Relaxed structures from a DFT study of these cases:
- Ti (P63/mmc)
- pseudomorphic Ti on bare MgO(100)

They can include metastable forms and reference structures, such as a clean host or a free molecule. Learned potentials proposed many of the starting structures, and made any amorphous part.

Whole layers (Mg3O3Ti, net moment 2.3 μB), relaxed in r2SCAN+rVV10 with the first 2 atoms held:
7
Lattice="2.9664 0 0 0 2.9664 0 0 0 26.2" pbc="T T F"
O 0 0 2
Mg 1.483 1.483 2.04
Mg 0 0 4.121
O 1.483 1.483 4.122
O 0 0 6.24
Mg 1.483 1.483 6.208
Ti 1.483 1.483 10.246

Whole layers (Mg3O3Ti, net moment 2.1 μB), relaxed in r2SCAN+rVV10 with the first 2 atoms held:
7
Lattice="2.9664 0 0 0 2.9664 0 0 0 26.2" pbc="T T F"
O 0 0 2
Mg 1.483 1.483 2.04
Mg 0 0 4.114
O 1.483 1.483 4.127
O 2.966 0 6.209
Mg 1.483 1.483 6.239
Ti 0 0 8.356

Whole layers (Mg3O3Ti, net moment 1.8 μB), relaxed in PBEsol with the first 2 atoms held:
7
Lattice="2.9664 0 0 0 2.9664 0 0 0 26.2" pbc="T T F"
O 0 0 2
Mg 1.483 1.483 2.04
Mg 0 0 4.122
O 1.483 1.483 4.148
O 0 0 6.242
Mg 1.483 1.483 6.268
Ti 0 0 8.342

Whole layers (Mg3O3Ti, net moment 1.9 μB), relaxed in rev-vdW-DF2 with the first 2 atoms held:
7
Lattice="2.9664 0 0 0 2.9664 0 0 0 26.2" pbc="T T F"
O 0 0 2
Mg 1.483 1.483 2.04
Mg 0 0 4.137
O 1.483 1.483 4.167
O 0 0 6.276
Mg 1.483 1.483 6.296
Ti 0 0 8.408

Whole layers (Mg3O3Ti2, net moment 0.2 μB), relaxed in r2SCAN+rVV10 with the first 2 atoms held:
8
Lattice="2.9664 0 0 0 2.9664 0 0 0 26.2" pbc="T T F"
O 0 0 2
Mg 1.483 1.483 2.04
Mg 0 0 4.103
O 1.483 1.483 4.139
O 0 0 6.227
Mg 1.483 1.483 6.224
Ti 0 0 8.428
Ti 1.483 1.483 10.174

Whole layers (Mg3O3Ti2), relaxed in r2SCAN+rVV10 with the first 2 atoms held:
8
Lattice="2.9664 0 0 0 2.9664 0 0 0 26.2" pbc="T T F"
O 0 0 2
Mg 1.483 1.483 2.04
Mg 0 0 4.12
O 1.483 1.483 4.122
O 0 0 6.239
Mg 1.483 1.483 6.209
Ti 1.483 1.483 10.145
Ti 0 0 11.949

Whole layers (Mg3O3Ti2, net moment 0.2 μB), relaxed in PBEsol with the first 2 atoms held:
8
Lattice="2.9664 0 0 0 2.9664 0 0 0 26.2" pbc="T T F"
O 0 0 2
Mg 1.483 1.483 2.04
Mg 0 0 4.118
O 1.483 1.483 4.157
O 0 0 6.26
Mg 1.483 1.483 6.259
Ti 0 0 8.435
Ti 1.483 1.483 10.133

Whole layers (Mg3O3Ti2, net moment 0.2 μB), relaxed in rev-vdW-DF2 with the first 2 atoms held:
8
Lattice="2.9664 0 0 0 2.9664 0 0 0 26.2" pbc="T T F"
O 0 0 2
Mg 1.483 1.483 2.04
Mg 0 0 4.133
O 1.483 1.483 4.173
O 0 0 6.29
Mg 1.483 1.483 6.287
Ti 0 0 8.5
Ti 1.483 1.483 10.224

Whole layers (Mg3O3Ti3, net moment 1.1 μB), relaxed in r2SCAN+rVV10 with the first 2 atoms held:
9
Lattice="2.9664 0 0 0 2.9664 0 0 0 26.2" pbc="T T F"
O 0 0 2
Mg 1.483 1.483 2.04
Mg 0 0 4.11
O 1.483 1.483 4.132
O 0 0 6.217
Mg 1.483 1.483 6.231
Ti 0 0 8.4
Ti 1.483 1.483 10.236
Ti 0 0 12.088

Whole layers (Mg3O3Ti3, net moment 1.8 μB), relaxed in r2SCAN+rVV10 with the first 2 atoms held:
9
Lattice="2.9664 0 0 0 2.9664 0 0 0 26.2" pbc="T T F"
O 0 0 2
Mg 1.483 1.483 2.04
Mg 0 0 4.121
O 1.483 1.483 4.122
O 0 0 6.239
Mg 1.483 1.483 6.209
Ti 1.483 1.483 10.201
Ti 0 0 12.083
Ti 1.483 1.483 13.968

Whole layers (Mg3O3Ti3, net moment 0.7 μB), relaxed in PBEsol with the first 2 atoms held:
9
Lattice="2.9664 0 0 0 2.9664 0 0 0 26.2" pbc="T T F"
O 0 0 2
Mg 1.483 1.483 2.04
Mg 0 0 4.123
O 1.483 1.483 4.147
O 0 0 6.246
Mg 1.483 1.483 6.264
Ti 0 0 8.415
Ti 1.483 1.483 10.205
Ti 0 0 11.974

Whole layers (Mg3O3Ti3, net moment 0.7 μB), relaxed in rev-vdW-DF2 with the first 2 atoms held:
9
Lattice="2.9664 0 0 0 2.9664 0 0 0 26.2" pbc="T T F"
O 0 0 2
Mg 1.483 1.483 2.04
Mg 0 0 4.138
O 1.483 1.483 4.165
O 0 0 6.279
Mg 1.483 1.483 6.292
Ti 0 0 8.478
Ti 1.483 1.483 10.299
Ti 0 0 12.101
